Na3AgLi2Sb2 (P3m1)

Na3AgLi2Sb2 was modelled from Na2LiSb (P63/mmc; itself a constructed crystal) by replacing 25% of the Na by Ag in an ordered pattern.

How was it computed?
r2SCAN: meta-GGA DFT (our DFT code), gave the structure
HSE06: hybrid DFT (VASP), relaxed for itself
PBEsol: plane-wave DFT (our DFT code), relaxed for itself

Computing times, on virtual CPUs of a shared AMD EPYC server
Method | k-points | One run
r2SCAN (our DFT code) | 8×8×4 | 79 s on 1 CPU
PBEsol (our DFT code) | 8×8×4 | 44 s on 1 CPU
r2SCAN+D3(BJ) (VASP) | 8×8×4 | not given
HSE06 (VASP) | 8×8×4 | not given
One run is the wall time to compute the 8-atom cell from scratch, at fixed geometry with those k-points, plus any analysis of its bands, orbitals and charges, which differs between methods. HSE06 (VASP) takes its exact exchange from every second k-point along each axis.

Spin-orbit coupling is left out of the properties listed below, though the crystal holds Sb.

Where are the atoms?
data_Na3AgLi2Sb2
_symmetry_space_group_name_H-M 'P3m1'
_symmetry_Int_Tables_number 156
_cell_length_a 4.881
_cell_length_b 4.881
_cell_length_c 9.24
_cell_angle_alpha 90
_cell_angle_beta 90
_cell_angle_gamma 120
loop_
_atom_site_label
_atom_site_fract_x
_atom_site_fract_y
_atom_site_fract_z
Li1 0 0 0.2717
Li2 0 0 0.6946
Ag1 0.3333 0.6667 0.5888
Na1 0.6667 0.3333 0.4263
Na2 0.6667 0.3333 0.0951
Na3 0.3333 0.6667 0.9099
Sb1 0.3333 0.6667 0.2676
Sb2 0.6667 0.3333 0.746

What is known of its stability?
At 0 K, r2SCAN finds no imaginary vibration at the zone centre.

What does the calculation predict?
Band gap (eV): r2SCAN gives 0.58, HSE06 gives 0.72, PBEsol gives 0.05
Formation energy (eV/atom): r2SCAN gives −0.521, HSE06 gives −0.498, PBEsol gives −0.408
Volume per atom (Å³): r2SCAN gives 23.83, HSE06 gives 23.92, PBEsol gives 23.30
Bulk modulus (GPa): PBEsol gives 29
Harmonic-mean electron mass (m_e): r2SCAN gives 0.090

In r2SCAN the gap is direct; the valence edge is mainly Sb p; the conduction edge is mainly Sb s and Na s. mBEEF in the program VASP has no result, as its relaxation didn't settle in 14 steps.